Relaxed structures: Pnma Ir3Si4(100) on Fm-3m Cu(100)

3 cells of Ir3Si4(100) on 10 of Cu(100), with [010] along [001]; the film is strained by +2.7% and −3.3% in the plane and +0.5% along its normal. The learned potential PET-MAD placed the film on the substrate, for up to three pairs of terminations. DFT then relaxed up to 6 Å on each side of the interface, with the rest of the substrate held and the rest of the film rigid, and the same atoms of each slab alone.

The interface (70 Cu, 36 Ir and 48 Si atoms), relaxed in r2SCAN+rVV10:
154
Lattice="2.5239 2.5239 0 -12.6197 12.6197 0 0 0 43.2" pbc="T T F"
Cu 0 2.523 6.633
Cu 2.524 2.523 6.633
Cu -2.524 5.047 6.633
Cu 0 5.047 6.633
Cu -5.048 7.571 6.633
Cu -2.524 7.571 6.633
Cu -7.572 10.095 6.633
Cu -5.048 10.095 6.633
Cu -10.096 12.618 6.633
Cu -7.572 12.618 6.633
Cu 1.261 1.261 8.351
Cu -1.263 3.784 8.351
Cu 1.261 3.784 8.351
Cu -3.787 6.308 8.351
Cu -1.263 6.308 8.351
Cu -6.311 8.832 8.351
Cu -3.787 8.832 8.351
Cu -8.834 11.356 8.351
Cu -6.311 11.356 8.351
Cu -8.834 13.88 8.351
Cu 0.001 0.001 10.129
Cu -2.523 2.525 10.129
Cu 0.001 2.525 10.129
Cu -5.047 5.049 10.129
Cu -2.523 5.049 10.129
Cu -7.571 7.573 10.129
Cu -5.047 7.573 10.129
Cu -10.095 10.097 10.129
Cu -7.571 10.097 10.129
Cu -10.095 12.62 10.129
Cu -1.262 1.262 11.883
Cu 1.262 1.262 11.883
Cu -3.786 3.786 11.883
Cu -1.262 3.786 11.883
Cu -6.31 6.31 11.883
Cu -3.786 6.31 11.883
Cu -8.834 8.834 11.883
Cu -6.31 8.834 11.883
Cu -11.358 11.358 11.883
Cu -8.834 11.358 11.883
Cu 0.03 2.494 13.616
Cu -2.565 2.565 13.576
Cu -7.499 7.499 13.629
Cu -7.582 10.106 13.583
Cu -10.162 10.162 13.647
Cu -2.607 5.131 13.691
Cu -12.584 12.584 13.683
Cu -10.114 12.638 13.659
Cu -5.045 5.045 13.814
Cu -4.962 7.486 13.752
Cu -1.283 1.283 15.246
Cu -1.321 3.845 15.221
Cu -8.856 8.856 15.171
Cu -6.254 8.778 15.316
Cu -8.93 11.454 15.409
Cu -3.734 3.734 15.531
Cu -11.275 13.799 15.508
Cu -11.384 11.384 15.63
Cu -6.244 6.244 15.678
Cu -3.752 6.276 15.902
Cu -0.082 2.606 16.706
Cu -7.579 10.103 16.793
Cu -7.752 7.752 17.011
Cu -10.003 10.003 17.186
Cu -0.13 0.13 17.444
Cu -2.042 4.567 17.454
Cu -4.595 4.595 17.591
Cu -5.473 7.997 17.562
Cu -10.058 12.582 17.604
Cu -2.084 2.084 17.984
Si -4.073 6.597 18.643
Si -8.343 10.867 18.734
Si 0.283 2.241 18.806
Si -7.534 7.534 19.305
Si -11.737 11.737 19.336
Si -3.412 3.412 19.358
Ir -1.175 3.7 20.143
Ir -4.964 4.964 20.248
Ir -5.352 7.876 20.223
Ir -9.165 9.166 20.224
Ir -0.744 0.745 20.285
Ir -9.586 12.111 20.271
Si -6.94 9.464 21.123
Si -2.767 5.291 21.177
Si -11.152 13.676 21.229
Si -1.989 1.989 21.909
Si -6.186 6.186 21.924
Si -10.368 10.368 21.953
Ir -1.626 4.151 22.973
Ir -5.833 8.358 23.001
Ir -10.033 12.557 23.038
Ir -0.349 0.349 23.076
Ir -4.553 4.553 23.059
Ir -8.758 8.758 23.054
Si -0.035 2.559 23.6
Si -4.239 6.762 23.602
Si -8.432 10.956 23.607
Si -3.245 3.247 24.621
Si -7.452 7.453 24.621
Si -11.658 11.66 24.621
Si -0.914 0.914 25.392
Si -5.121 5.12 25.392
Si -9.327 9.327 25.392
Ir -0.819 3.344 25.739
Ir -5.026 7.55 25.739
Ir -9.232 11.757 25.739
Ir -3.747 3.757 26.928
Ir -7.954 7.964 26.928
Ir -12.16 12.17 26.928
Si 0.552 1.98 27.278
Si -3.655 6.187 27.278
Si -7.861 10.393 27.278
Si -1.321 3.863 28.044
Si -5.527 8.069 28.044
Si -9.734 12.276 28.044
Si -0.322 0.355 29.052
Si -4.529 4.561 29.052
Si -8.735 8.768 29.052
Ir -0.008 2.568 29.617
Ir -4.214 6.774 29.617
Ir -8.421 10.981 29.617
Ir -2.939 2.95 29.675
Ir -7.146 7.156 29.675
Ir -11.352 11.363 29.675
Si -2.607 5.153 30.715
Si -6.814 9.36 30.715
Si -11.021 13.566 30.715
Si -1.769 1.787 31.427
Si -5.976 5.994 31.427
Si -10.182 10.201 31.427
Ir 0.427 2.115 32.449
Ir -3.78 6.321 32.449
Ir -7.986 10.528 32.449
Ir -3.388 3.407 32.501
Ir -7.595 7.614 32.501
Ir -11.801 11.82 32.501
Si -1.169 3.715 33.095
Si -5.375 7.921 33.095
Si -9.582 12.128 33.095
Si -0.512 0.534 34.106
Si -4.718 4.741 34.106
Si -8.925 8.948 34.106
Si -2.812 2.837 34.855
Si -7.019 7.044 34.855
Si -11.225 11.251 34.855
Ir -0.455 3.006 35.201
Ir -4.662 7.213 35.201
Ir -8.868 11.419 35.201
Ir -4.125 4.15 36.256
Ir -8.332 8.357 36.256
Ir -12.538 12.563 36.256
Si -1.837 4.387 36.647
Si -6.044 8.594 36.647
Si -10.251 12.8 36.647

The strained slab of Pnma Ir3Si4(100) alone (36 Ir and 48 Si atoms), relaxed in r2SCAN+rVV10:
84
Lattice="2.5239 2.5239 0 -12.6197 12.6197 0 0 0 32" pbc="T T F"
Si 0.108 2.417 7.019
Si -4.098 6.623 7.019
Si -8.305 10.83 7.019
Si -3.369 3.37 7.879
Si -7.576 7.576 7.879
Si -11.782 11.783 7.879
Ir -0.772 0.773 8.535
Ir -4.978 4.979 8.535
Ir -9.185 9.186 8.535
Ir -1.183 3.707 8.567
Ir -5.389 7.914 8.567
Ir -9.596 12.121 8.567
Si -2.787 5.312 9.553
Si -6.994 9.518 9.553
Si -11.2 13.725 9.553
Si -1.986 1.987 10.271
Si -6.193 6.194 10.271
Si -10.4 10.4 10.271
Ir -0.374 0.374 11.405
Ir -1.656 4.181 11.362
Ir -4.58 4.58 11.405
Ir -5.863 8.387 11.362
Ir -8.787 8.787 11.405
Ir -10.069 12.594 11.362
Si -0.058 2.582 11.951
Si -4.265 6.788 11.95
Si -8.471 10.995 11.95
Si -3.263 3.265 12.97
Si -7.47 7.471 12.97
Si -11.676 11.678 12.97
Si -0.932 0.932 13.742
Si -5.139 5.138 13.742
Si -9.345 9.345 13.742
Ir -0.837 3.362 14.088
Ir -5.044 7.569 14.088
Ir -9.251 11.775 14.088
Ir -3.765 3.775 15.277
Ir -7.972 7.982 15.277
Ir -12.178 12.188 15.277
Si 0.534 1.998 15.628
Si -3.673 6.205 15.628
Si -7.88 10.411 15.628
Si -1.339 3.881 16.394
Si -5.545 8.088 16.394
Si -9.752 12.294 16.394
Si -0.34 0.373 17.402
Si -4.547 4.58 17.402
Si -8.753 8.786 17.402
Ir -0.026 2.586 17.967
Ir -2.957 2.968 18.025
Ir -4.233 6.793 17.967
Ir -7.164 7.174 18.025
Ir -8.439 10.999 17.967
Ir -11.37 11.381 18.025
Si -2.626 5.171 19.064
Si -6.832 9.378 19.064
Si -11.039 13.584 19.064
Si -1.787 1.806 19.776
Si -5.994 6.012 19.776
Si -10.2 10.219 19.776
Ir 0.409 2.133 20.799
Ir -3.406 3.425 20.85
Ir -3.798 6.34 20.799
Ir -7.613 7.632 20.85
Ir -8.004 10.546 20.799
Ir -11.819 11.838 20.85
Si -1.187 3.733 21.444
Si -5.394 7.939 21.444
Si -9.6 12.146 21.444
Si -0.53 0.553 22.455
Si -4.736 4.759 22.455
Si -8.943 8.966 22.455
Si -2.83 2.856 23.205
Si -7.037 7.062 23.205
Si -11.243 11.269 23.205
Ir -0.473 3.024 23.551
Ir -4.68 7.231 23.551
Ir -8.886 11.438 23.551
Ir -4.143 4.168 24.605
Ir -8.35 8.375 24.605
Ir -12.556 12.582 24.605
Si -1.856 4.405 24.996
Si -6.062 8.612 24.996
Si -10.269 12.818 24.996

The interface (70 Cu, 36 Ir and 48 Si atoms), relaxed in r2SCAN+rVV10:
154
Lattice="2.5239 2.5239 0 -12.6197 12.6197 0 0 0 43.2" pbc="T T F"
Cu 0 2.523 6.512
Cu 2.524 2.523 6.512
Cu -2.524 5.047 6.512
Cu 0 5.047 6.512
Cu -5.048 7.571 6.512
Cu -2.524 7.571 6.512
Cu -7.572 10.095 6.512
Cu -5.048 10.095 6.512
Cu -10.096 12.618 6.512
Cu -7.572 12.618 6.512
Cu 1.261 1.261 8.23
Cu -1.263 3.784 8.23
Cu 1.261 3.784 8.23
Cu -3.787 6.308 8.23
Cu -1.263 6.308 8.23
Cu -6.311 8.832 8.23
Cu -3.787 8.832 8.23
Cu -8.834 11.356 8.23
Cu -6.311 11.356 8.23
Cu -8.834 13.88 8.23
Cu 0.001 0.001 10.008
Cu -2.523 2.525 10.008
Cu 0.001 2.525 10.008
Cu -5.047 5.049 10.008
Cu -2.523 5.049 10.008
Cu -7.571 7.573 10.008
Cu -5.047 7.573 10.008
Cu -10.095 10.097 10.008
Cu -7.571 10.097 10.008
Cu -10.095 12.62 10.008
Cu -1.262 1.262 11.762
Cu 1.262 1.262 11.762
Cu -3.786 3.786 11.762
Cu -1.262 3.786 11.762
Cu -6.31 6.31 11.762
Cu -3.786 6.31 11.762
Cu -8.834 8.834 11.762
Cu -6.31 8.834 11.762
Cu -11.358 11.358 11.762
Cu -8.834 11.358 11.762
Cu -2.514 5.076 13.547
Cu -5.048 7.539 13.526
Cu -7.594 10.087 13.475
Cu -5.061 10.071 13.478
Cu -12.604 12.615 13.54
Cu -10.107 12.611 13.549
Cu -7.606 12.611 13.525
Cu -2.483 2.568 13.552
Cu 0.05 2.552 13.567
Cu -2.523 7.559 13.559
Cu -6.385 8.828 15.212
Cu -6.325 11.304 15.224
Cu -1.127 1.295 15.324
Cu -1.196 3.91 15.292
Cu -3.849 8.816 15.261
Cu -8.838 11.265 15.267
Cu -8.858 13.855 15.333
Cu -3.781 3.856 15.382
Cu -3.792 6.289 15.376
Cu -11.307 13.854 15.387
Cu -5.236 7.613 16.929
Cu 0.206 2.639 17.032
Cu -2.361 2.712 16.955
Cu -7.533 12.394 16.995
Cu -10.078 12.468 17.044
Cu -7.593 9.97 17.137
Cu -5.217 10.113 17.055
Cu -2.614 7.582 17.152
Cu -2.543 5.201 17.413
Cu -12.542 12.57 17.434
Si -0.738 4.207 18.741
Si -4.229 8.858 18.7
Si -8.74 13.346 18.756
Ir -0.963 1.887 19.12
Ir -4.445 6.572 19.13
Ir -8.924 11.005 19.069
Ir -5.744 10.254 20.009
Ir -1.962 5.707 20.142
Ir -10.134 14.581 20.22
Si -5.946 7.92 20.485
Si -2.133 3.384 20.573
Si -10.278 12.198 20.599
Si -0.133 1.78 21.327
Si -8.462 10.295 21.254
Si -4.277 5.999 21.367
Si -5.265 9.635 22.213
Si -1.192 5.267 22.303
Si -9.486 13.792 22.324
Ir -1.479 3.067 22.926
Ir -5.589 7.409 22.887
Ir -6.874 11.194 22.914
Ir -9.802 11.576 22.925
Ir 1.474 2.703 22.968
Ir -2.694 6.956 22.96
Si -7.202 8.995 23.939
Si -3.043 4.732 23.982
Si -11.453 13.156 23.984
Si 0.331 3.92 24.697
Si -3.876 8.127 24.697
Si -8.082 12.333 24.697
Ir -1.86 3.607 25.741
Ir -6.067 7.814 25.741
Ir -10.273 12.02 25.741
Ir 1.933 2.295 25.797
Ir -2.273 6.502 25.797
Ir -6.48 10.708 25.797
Si -0.276 1.984 26.364
Si -4.483 6.191 26.364
Si -8.69 10.398 26.364
Si -0.958 5.214 27.368
Si -5.164 9.421 27.368
Si -9.371 13.627 27.368
Si 1.373 2.881 28.14
Si -2.833 7.088 28.14
Si -7.04 11.294 28.14
Ir -1.056 2.787 28.486
Ir -5.262 6.994 28.486
Ir -9.469 11.2 28.486
Ir -1.46 5.725 29.676
Ir -5.666 9.931 29.676
Ir -9.873 14.138 29.676
Si 0.315 1.424 30.026
Si -3.892 5.63 30.026
Si -8.098 9.837 30.026
Si -1.557 3.306 30.792
Si -5.764 7.513 30.792
Si -9.97 11.72 30.792
Si 1.958 2.31 31.813
Si -2.248 6.517 31.813
Si -6.455 10.723 31.813
Ir -0.251 1.995 32.359
Ir -0.646 4.916 32.383
Ir -4.458 6.202 32.359
Ir -4.853 9.123 32.383
Ir -8.664 10.408 32.359
Ir -9.059 13.329 32.383
Si -2.842 4.589 33.479
Si -7.048 8.796 33.479
Si -11.255 13.002 33.479
Si 0.476 3.792 34.209
Si -3.731 7.998 34.209
Si -7.937 12.205 34.209
Ir 0.146 1.597 35.216
Ir -1.137 5.404 35.194
Ir -4.06 5.804 35.216
Ir -5.344 9.611 35.194
Ir -8.267 10.01 35.216
Ir -9.551 13.817 35.194
Si -1.46 3.206 35.873
Si -5.667 7.412 35.873
Si -9.874 11.619 35.873
Si 1.82 2.448 36.758
Si -2.387 6.654 36.758
Si -6.593 10.861 36.758

The strained slab of Pnma Ir3Si4(100) alone (36 Ir and 48 Si atoms), relaxed in r2SCAN+rVV10:
84
Lattice="2.5239 2.5239 0 -12.6197 12.6197 0 0 0 32" pbc="T T F"
Si -0.405 4.658 6.972
Si -4.612 8.864 6.972
Si -8.818 13.071 6.972
Ir -0.648 2.377 7.367
Ir -4.855 6.583 7.367
Ir -9.062 10.79 7.367
Ir -1.772 6.025 8.458
Ir -5.979 10.232 8.458
Ir -10.185 14.438 8.458
Si -1.941 3.669 8.78
Si -6.147 7.876 8.78
Si -10.354 12.082 8.78
Si -0.038 1.765 9.512
Si -4.244 5.971 9.512
Si -8.451 10.178 9.512
Si -1.069 5.321 10.536
Si -5.275 9.527 10.537
Si -9.482 13.734 10.537
Ir -1.382 3.11 11.133
Ir -5.589 7.317 11.133
Ir -9.795 11.523 11.133
Ir 1.541 2.711 11.204
Ir -2.666 6.918 11.204
Ir -6.872 11.124 11.204
Si -2.998 4.726 12.2
Si -7.204 8.932 12.2
Si -11.411 13.139 12.2
Si 0.359 3.896 12.934
Si -3.848 8.102 12.934
Si -8.054 12.309 12.934
Ir 1.961 2.271 14.034
Ir -1.833 3.582 13.978
Ir -2.246 6.477 14.034
Ir -6.039 7.789 13.978
Ir -6.452 10.684 14.034
Ir -10.246 11.995 13.978
Si -0.249 1.96 14.601
Si -4.455 6.167 14.601
Si -8.662 10.373 14.601
Si -0.93 5.189 15.605
Si -5.137 9.396 15.605
Si -9.343 13.603 15.605
Si 1.401 2.857 16.377
Si -2.806 7.063 16.377
Si -7.012 11.27 16.377
Ir -1.028 2.763 16.723
Ir -5.235 6.969 16.723
Ir -9.441 11.176 16.723
Ir -1.432 5.7 17.913
Ir -5.639 9.906 17.913
Ir -9.845 14.113 17.913
Si 0.343 1.399 18.263
Si -3.864 5.606 18.263
Si -8.07 9.812 18.263
Si -1.529 3.282 19.029
Si -5.736 7.488 19.029
Si -9.943 11.695 19.029
Si 1.986 2.285 20.05
Si -2.22 6.492 20.05
Si -6.427 10.698 20.05
Ir -0.224 1.97 20.596
Ir -0.618 4.892 20.62
Ir -4.43 6.177 20.596
Ir -4.825 9.098 20.62
Ir -8.637 10.383 20.596
Ir -9.031 13.305 20.62
Si -2.814 4.564 21.716
Si -7.021 8.771 21.716
Si -11.227 12.977 21.716
Si 0.503 3.767 22.447
Si -3.703 7.974 22.447
Si -7.91 12.18 22.447
Ir -1.11 5.38 23.431
Ir -5.316 9.586 23.431
Ir -9.523 13.793 23.431
Ir 0.174 1.573 23.453
Ir -4.032 5.779 23.453
Ir -8.239 9.986 23.453
Si -1.433 3.181 24.11
Si -5.639 7.388 24.11
Si -9.846 11.595 24.11
Si 1.847 2.423 24.995
Si -2.359 6.63 24.995
Si -6.566 10.836 24.995

The interface (70 Cu, 36 Ir and 48 Si atoms), relaxed in r2SCAN+rVV10:
154
Lattice="2.5239 2.5239 0 -12.6197 12.6197 0 0 0 43.2" pbc="T T F"
Cu 0 2.523 6.592
Cu 2.524 2.523 6.592
Cu -2.524 5.047 6.592
Cu 0 5.047 6.592
Cu -5.048 7.571 6.592
Cu -2.524 7.571 6.592
Cu -7.572 10.095 6.592
Cu -5.048 10.095 6.592
Cu -10.096 12.618 6.592
Cu -7.572 12.618 6.592
Cu 1.261 1.261 8.31
Cu -1.263 3.784 8.31
Cu 1.261 3.784 8.31
Cu -3.787 6.308 8.31
Cu -1.263 6.308 8.31
Cu -6.311 8.832 8.31
Cu -3.787 8.832 8.31
Cu -8.834 11.356 8.31
Cu -6.311 11.356 8.31
Cu -8.834 13.88 8.31
Cu 0.001 0.001 10.088
Cu -2.523 2.525 10.088
Cu 0.001 2.525 10.088
Cu -5.047 5.049 10.088
Cu -2.523 5.049 10.088
Cu -7.571 7.573 10.088
Cu -5.047 7.573 10.088
Cu -10.095 10.097 10.088
Cu -7.571 10.097 10.088
Cu -10.095 12.62 10.088
Cu -1.262 1.262 11.841
Cu 1.262 1.262 11.841
Cu -3.786 3.786 11.841
Cu -1.262 3.786 11.841
Cu -6.31 6.31 11.841
Cu -3.786 6.31 11.841
Cu -8.834 8.834 11.841
Cu -6.31 8.834 11.841
Cu -11.358 11.358 11.841
Cu -8.834 11.358 11.841
Cu -2.542 2.542 13.592
Cu -0.005 2.528 13.606
Cu -5.033 5.032 13.612
Cu -2.538 5.061 13.583
Cu -5.019 7.542 13.574
Cu -7.564 7.564 13.577
Cu -7.576 10.1 13.623
Cu -12.602 12.601 13.634
Cu -10.088 10.088 13.659
Cu -10.082 12.605 13.656
Cu 1.222 3.825 15.304
Cu -6.246 8.77 15.292
Cu -3.779 8.826 15.345
Cu -1.361 3.885 15.352
Cu -3.748 6.271 15.376
Cu -1.244 6.291 15.424
Cu -8.764 8.764 15.4
Cu -11.352 13.875 15.429
Cu -8.798 11.321 15.477
Cu -8.816 13.863 15.469
Cu -0.167 2.689 16.888
Cu -5.054 7.577 17.04
Cu -2.487 7.533 17.091
Cu -7.305 9.829 17.086
Cu 2.475 2.571 17.222
Cu -7.475 12.522 17.237
Cu -10.074 12.597 17.272
Cu -2.476 4.998 17.41
Cu -0.061 5.107 17.45
Cu -4.893 9.941 17.536
Si -3.908 6.429 18.666
Si 0.576 1.944 18.762
Si -8.243 10.763 18.809
Ir -1.212 3.732 19.565
Ir -1.69 6.735 19.575
Ir -5.964 11.008 19.627
Ir -5.503 8.023 19.662
Ir -9.737 12.256 19.825
Ir -10.035 15.08 19.831
Si 0.956 4.089 20.149
Si -3.298 8.342 20.201
Si -7.547 12.591 20.311
Si -2.543 5.064 21.16
Si -6.811 9.331 21.22
Si -11.042 13.562 21.404
Si -0.73 3.25 21.956
Si -4.933 7.453 21.989
Si -9.14 11.66 22.103
Ir 1.681 3.364 22.416
Ir -2.513 7.558 22.364
Ir -6.713 11.757 22.411
Ir -2.082 4.601 23.53
Ir -6.274 8.794 23.555
Ir -10.513 13.034 23.637
Si 0.338 4.703 23.902
Si -3.85 8.892 23.901
Si -8.065 13.106 23.945
Si -0.309 0.313 24.689
Si -4.515 4.52 24.689
Si -8.722 8.726 24.689
Si -1.31 3.821 25.694
Si -5.516 8.027 25.694
Si -9.723 12.234 25.694
Ir 0.901 4.131 26.261
Ir -2.894 5.436 26.32
Ir -3.305 8.337 26.261
Ir -7.101 9.643 26.32
Ir -7.512 12.544 26.261
Ir -11.307 13.849 26.32
Si -3.23 3.233 27.361
Si -7.436 7.439 27.361
Si -11.643 11.646 27.361
Si 0.136 2.391 28.068
Si -4.071 6.598 28.068
Si -8.278 10.804 28.068
Ir -2.056 2.078 29.111
Ir -6.262 6.285 29.111
Ir -10.469 10.491 29.111
Ir -2.469 4.973 29.167
Ir -6.675 9.179 29.167
Ir -10.882 13.386 29.167
Si 2.052 2.979 29.735
Si -2.155 7.186 29.735
Si -6.361 11.393 29.735
Si -1.153 3.685 30.739
Si -5.36 7.892 30.739
Si -9.566 12.098 30.739
Si 1.178 1.352 31.51
Si -3.029 5.559 31.51
Si -7.235 9.765 31.51
Ir -1.252 1.261 31.855
Ir -5.458 5.468 31.855
Ir -9.665 9.674 31.855
Ir -1.694 4.229 33.024
Ir -5.901 8.435 33.024
Ir -10.107 12.642 33.024
Si -4.099 4.108 33.437
Si -8.306 8.314 33.437
Si -12.512 12.521 33.437
Si -1.771 1.782 34.152
Si -5.978 5.988 34.152
Si -10.184 10.195 34.152
Si -2.457 4.985 35.263
Si -6.664 9.192 35.263
Si -10.87 13.398 35.263
Ir -0.449 0.452 35.697
Ir -0.831 3.362 35.7
Ir -4.655 4.659 35.697
Ir -5.037 7.568 35.7
Ir -8.862 8.866 35.697
Ir -9.244 11.775 35.7
Si -2.98 2.991 36.691
Si -7.186 7.198 36.691
Si -11.393 11.404 36.691

The strained slab of Pnma Ir3Si4(100) alone (36 Ir and 48 Si atoms), relaxed in r2SCAN+rVV10:
84
Lattice="2.5239 2.5239 0 -12.6197 12.6197 0 0 0 32" pbc="T T F"
Si 0.455 2.062 7.012
Si -3.751 6.269 7.012
Si -7.958 10.475 7.012
Ir -1.224 3.741 8.046
Ir -1.613 6.654 8.025
Ir -5.43 7.947 8.046
Ir -5.82 10.861 8.025
Ir -9.637 12.154 8.046
Ir -10.026 15.068 8.025
Si 0.975 4.066 8.426
Si -3.231 8.272 8.426
Si -7.438 12.479 8.426
Si -2.562 5.08 9.57
Si -6.769 9.286 9.57
Si -10.976 13.493 9.57
Si -0.67 3.187 10.296
Si -4.877 7.393 10.296
Si -9.083 11.6 10.296
Ir 1.735 3.307 10.686
Ir -2.472 7.513 10.686
Ir -6.678 11.72 10.686
Ir -2.031 4.548 11.853
Ir -6.238 8.754 11.853
Ir -10.444 12.961 11.853
Si 0.39 4.648 12.197
Si -3.817 8.854 12.197
Si -8.023 13.061 12.197
Si -0.263 0.265 12.973
Si -4.47 4.471 12.973
Si -8.677 8.678 12.973
Si -1.265 3.772 13.978
Si -5.471 7.979 13.978
Si -9.678 12.185 13.978
Ir 0.946 4.083 14.545
Ir -3.26 8.289 14.545
Ir -7.467 12.496 14.545
Ir -2.849 5.388 14.604
Ir -7.056 9.595 14.604
Ir -11.262 13.801 14.604
Si -3.185 3.185 15.645
Si -7.391 7.391 15.645
Si -11.598 11.598 15.645
Si 0.181 2.343 16.352
Si -4.026 6.55 16.352
Si -8.232 10.756 16.352
Ir -2.011 2.03 17.395
Ir -6.217 6.236 17.395
Ir -10.424 10.443 17.395
Ir -2.424 4.925 17.451
Ir -6.63 9.131 17.451
Ir -10.837 13.338 17.451
Si 2.097 2.931 18.018
Si -2.109 7.138 18.018
Si -6.316 11.345 18.018
Si -1.108 3.637 19.023
Si -5.315 7.843 19.023
Si -9.521 12.05 19.023
Si 1.223 1.304 19.794
Si -2.984 5.511 19.794
Si -7.19 9.717 19.794
Ir -1.207 1.213 20.139
Ir -5.413 5.42 20.139
Ir -9.62 9.626 20.139
Ir -1.649 4.181 21.308
Ir -5.856 8.387 21.308
Ir -10.062 12.594 21.308
Si -4.054 4.06 21.721
Si -8.261 8.266 21.721
Si -12.467 12.473 21.721
Si -1.726 1.734 22.436
Si -5.933 5.94 22.436
Si -10.139 10.147 22.436
Si -2.412 4.937 23.547
Si -6.619 9.144 23.547
Si -10.825 13.35 23.547
Ir -0.404 0.404 23.981
Ir -0.785 3.313 23.984
Ir -4.61 4.611 23.981
Ir -4.992 7.52 23.984
Ir -8.817 8.817 23.981
Ir -9.199 11.727 23.984
Si -2.935 2.943 24.976
Si -7.141 7.15 24.976
Si -11.348 11.356 24.976
